Relaxed structures from a DFT study of CH2 adsorbed on Co/Si-terminated CoSi(100)

They can include metastable forms and reference structures, such as a clean host or a free molecule. Learned potentials proposed many of the starting structures, and made any amorphous part.

A slab (CCo48H2Si48), relaxed in rev-vdW-DF2 with the first 48 atoms held:
99
Lattice="12.4992 0 0 -3.1248 9.3744 0 0 0 22.5" pbc="T T F"
Co 0 2.219 6
Co 6.25 2.219 6
Co 3.125 5.344 6
Co 9.374 5.344 6
Co 0 8.469 6
Co 6.25 8.469 6
Si 0.983 0 6.055
Si 7.232 0 6.055
Si 4.107 3.125 6.055
Si 10.357 3.125 6.055
Si 0.983 6.25 6.055
Si 7.232 6.25 6.055
Si 4.687 0.58 6.874
Si 10.937 0.58 6.874
Co 2.468 1.562 6.929
Co 8.718 1.562 6.929
Si 1.562 3.704 6.874
Si 7.812 3.704 6.874
Co -0.657 4.687 6.929
Co 5.593 4.687 6.929
Si -1.562 6.829 6.874
Si 4.687 6.829 6.874
Co 2.468 7.812 6.929
Co 8.718 7.812 6.929
Co 4.687 2.468 8.21
Co 10.937 2.468 8.21
Co 1.562 5.593 8.21
Co 7.812 5.593 8.21
Co -1.562 8.718 8.21
Co 4.687 8.718 8.21
Si 0.58 1.562 8.264
Si 6.829 1.562 8.264
Si 3.704 4.687 8.264
Si 9.954 4.687 8.264
Si 0.58 7.812 8.264
Si 6.829 7.812 8.264
Co 5.344 0 9.139
Co 11.594 0 9.139
Si 3.125 0.983 9.084
Si 9.374 0.983 9.084
Co 2.219 3.125 9.139
Co 8.469 3.125 9.139
Si 0 4.107 9.084
Si 6.25 4.107 9.084
Co -0.906 6.25 9.139
Co 5.344 6.25 9.139
Si 3.125 7.232 9.084
Si 9.374 7.232 9.084
Co 0.014 2.213 10.418
Co 6.259 2.216 10.425
Co 3.139 5.343 10.427
Co 9.393 5.352 10.42
Co 0.011 8.463 10.426
Co 6.264 8.465 10.429
Si 4.108 3.124 10.494
Si 10.36 3.128 10.486
Si 0.981 6.249 10.488
Si 7.238 6.253 10.502
Si -2.141 9.366 10.485
Si 4.107 9.373 10.491
Si 4.689 0.57 11.302
Si 10.941 0.58 11.292
Co 2.482 1.542 11.3
Co 8.727 1.542 11.303
Si 1.565 3.696 11.303
Si 7.815 3.7 11.299
Co -0.635 4.665 11.301
Co 5.615 4.663 11.309
Si 4.696 6.822 11.303
Co 2.483 7.785 11.309
Co 8.737 7.785 11.342
Si -1.554 6.795 11.36
Co 4.73 2.486 12.613
Co 10.983 2.501 12.599
Co 1.605 5.619 12.603
Co 7.88 5.618 12.616
Co -1.54 8.729 12.584
Co 4.729 8.743 12.611
Si 6.852 1.542 12.846
Si 0.616 1.552 12.847
Si 3.737 4.674 12.836
Si 9.997 4.667 12.812
Si 0.583 7.778 12.808
Si 6.854 7.805 12.85
Co 2.22 3.077 13.4
Co 8.458 3.075 13.4
Co 5.342 6.199 13.407
Co 2.196 9.313 13.405
Co 8.443 9.373 13.384
Si 3.197 0.935 13.462
Si 9.461 0.963 13.457
Si 0.106 4.06 13.492
Si 6.352 4.079 13.468
Co -0.874 6.134 13.523
Si 3.223 7.191 13.466
Si 9.373 7.269 13.632
C -2.1 6.59 15.023
H 9.976 5.752 15.591
H -1.615 7.346 15.659

A slab (CCo48H2Si48), relaxed in rev-vdW-DF2 with the first 48 atoms held:
99
Lattice="12.4992 0 0 -3.1248 9.3744 0 0 0 22.5" pbc="T T F"
Co 0 2.219 6
Co 6.25 2.219 6
Co 3.125 5.344 6
Co 9.374 5.344 6
Co 0 8.469 6
Co 6.25 8.469 6
Si 0.983 0 6.055
Si 7.232 0 6.055
Si 4.107 3.125 6.055
Si 10.357 3.125 6.055
Si 0.983 6.25 6.055
Si 7.232 6.25 6.055
Si 4.687 0.58 6.874
Si 10.937 0.58 6.874
Co 2.468 1.562 6.929
Co 8.718 1.562 6.929
Si 1.562 3.704 6.874
Si 7.812 3.704 6.874
Co -0.657 4.687 6.929
Co 5.593 4.687 6.929
Si -1.562 6.829 6.874
Si 4.687 6.829 6.874
Co 2.468 7.812 6.929
Co 8.718 7.812 6.929
Co 4.687 2.468 8.21
Co 10.937 2.468 8.21
Co 1.562 5.593 8.21
Co 7.812 5.593 8.21
Co -1.562 8.718 8.21
Co 4.687 8.718 8.21
Si 0.58 1.562 8.264
Si 6.829 1.562 8.264
Si 3.704 4.687 8.264
Si 9.954 4.687 8.264
Si 0.58 7.812 8.264
Si 6.829 7.812 8.264
Co 5.344 0 9.139
Co 11.594 0 9.139
Si 3.125 0.983 9.084
Si 9.374 0.983 9.084
Co 2.219 3.125 9.139
Co 8.469 3.125 9.139
Si 0 4.107 9.084
Si 6.25 4.107 9.084
Co -0.906 6.25 9.139
Co 5.344 6.25 9.139
Si 3.125 7.232 9.084
Si 9.374 7.232 9.084
Co 0.015 2.216 10.417
Co 6.265 2.219 10.429
Co 3.134 5.342 10.426
Co 9.386 5.34 10.418
Co 0.012 8.465 10.424
Co 6.271 8.479 10.426
Si 0.983 -0.001 10.492
Si 7.241 0.009 10.494
Si 4.108 3.127 10.494
Si 10.353 3.114 10.499
Si 0.983 6.247 10.495
Si 7.232 6.249 10.485
Si 4.692 0.57 11.298
Si 10.95 0.572 11.306
Co 2.485 1.535 11.308
Si 1.569 3.693 11.302
Si 7.813 3.699 11.31
Co -0.642 4.652 11.31
Co 5.603 4.675 11.309
Si -1.553 6.814 11.297
Si 4.691 6.827 11.301
Co 2.484 7.787 11.307
Co 8.734 7.779 11.305
Co 8.736 1.554 11.374
Co 4.736 2.497 12.608
Co 10.973 2.471 12.609
Co 1.609 5.612 12.616
Co 7.856 5.607 12.597
Co -1.507 8.732 12.603
Co 4.739 8.74 12.596
Si 0.608 1.546 12.841
Si 6.851 1.567 12.805
Si 3.736 4.676 12.846
Si 9.973 4.651 12.819
Si 0.615 7.792 12.848
Si 6.859 7.806 12.84
Co 2.217 3.071 13.401
Co -0.911 6.184 13.398
Co 5.33 6.219 13.416
Co 2.216 9.329 13.394
Co 8.504 9.303 13.389
Si 3.23 0.946 13.468
Co 8.387 3.162 13.548
Si 0.095 4.051 13.462
Si 6.307 4.116 13.502
Si 3.221 7.215 13.471
Si 9.479 7.176 13.453
Si 9.507 0.883 13.603
C 8.667 1.767 14.987
H 7.779 1.323 15.454
H 9.321 2.263 15.723

A slab (CCo48H2Si48), relaxed in rev-vdW-DF2 with the first 48 atoms held:
99
Lattice="12.4992 0 0 -3.1248 9.3744 0 0 0 22.5" pbc="T T F"
Co 0 2.219 6
Co 6.25 2.219 6
Co 3.125 5.344 6
Co 9.374 5.344 6
Co 0 8.469 6
Co 6.25 8.469 6
Si 0.983 0 6.055
Si 7.232 0 6.055
Si 4.107 3.125 6.055
Si 10.357 3.125 6.055
Si 0.983 6.25 6.055
Si 7.232 6.25 6.055
Si 4.687 0.58 6.874
Si 10.937 0.58 6.874
Co 2.468 1.562 6.929
Co 8.718 1.562 6.929
Si 1.562 3.704 6.874
Si 7.812 3.704 6.874
Co -0.657 4.687 6.929
Co 5.593 4.687 6.929
Si -1.562 6.829 6.874
Si 4.687 6.829 6.874
Co 2.468 7.812 6.929
Co 8.718 7.812 6.929
Co 4.687 2.468 8.21
Co 10.937 2.468 8.21
Co 1.562 5.593 8.21
Co 7.812 5.593 8.21
Co -1.562 8.718 8.21
Co 4.687 8.718 8.21
Si 0.58 1.562 8.264
Si 6.829 1.562 8.264
Si 3.704 4.687 8.264
Si 9.954 4.687 8.264
Si 0.58 7.812 8.264
Si 6.829 7.812 8.264
Co 5.344 0 9.139
Co 11.594 0 9.139
Si 3.125 0.983 9.084
Si 9.374 0.983 9.084
Co 2.219 3.125 9.139
Co 8.469 3.125 9.139
Si 0 4.107 9.084
Si 6.25 4.107 9.084
Co -0.906 6.25 9.139
Co 5.344 6.25 9.139
Si 3.125 7.232 9.084
Si 9.374 7.232 9.084
Co -0.012 2.211 10.441
Co 6.26 2.21 10.422
Co 3.134 5.34 10.424
Co 9.39 5.338 10.421
Co 0.02 8.47 10.425
Co 6.267 8.475 10.431
Si 0.985 0 10.492
Si 7.236 -0.001 10.496
Si 4.104 3.122 10.49
Si 10.346 3.109 10.525
Si 0.986 6.251 10.492
Si 7.235 6.25 10.471
Si 4.696 0.574 11.304
Si 10.948 0.583 11.315
Co 2.482 1.537 11.31
Si 1.561 3.694 11.3
Si 7.806 3.702 11.292
Co -0.64 4.654 11.313
Co 5.6 4.663 11.297
Si -1.542 6.826 11.289
Si 4.693 6.816 11.302
Co 2.493 7.792 11.312
Co 8.747 7.777 11.291
Co 8.736 1.53 11.379
Co 4.737 2.502 12.612
Co 1.608 5.614 12.609
Co 7.851 5.638 12.583
Co -1.491 8.735 12.604
Co 4.727 8.715 12.62
Co 10.936 2.488 12.726
Si 0.613 1.544 12.837
Si 6.851 1.563 12.803
Si 3.728 4.675 12.838
Si 9.976 4.74 12.784
Si 6.877 7.744 12.826
Si 0.63 7.8 12.845
Co 2.208 3.077 13.403
Co 8.477 3.175 13.409
Si 6.345 4.084 13.448
Co -0.898 6.204 13.397
Co 5.33 6.185 13.418
Co 2.218 9.337 13.412
Co 8.524 9.273 13.363
Si 9.481 0.701 13.506
Si 3.229 0.954 13.473
Si 0.098 4.078 13.48
Si 3.208 7.193 13.477
Si 9.495 7.184 13.467
C 9.786 2.183 14.559
H 8.941 2.849 15.032
H 10.552 2.178 15.341
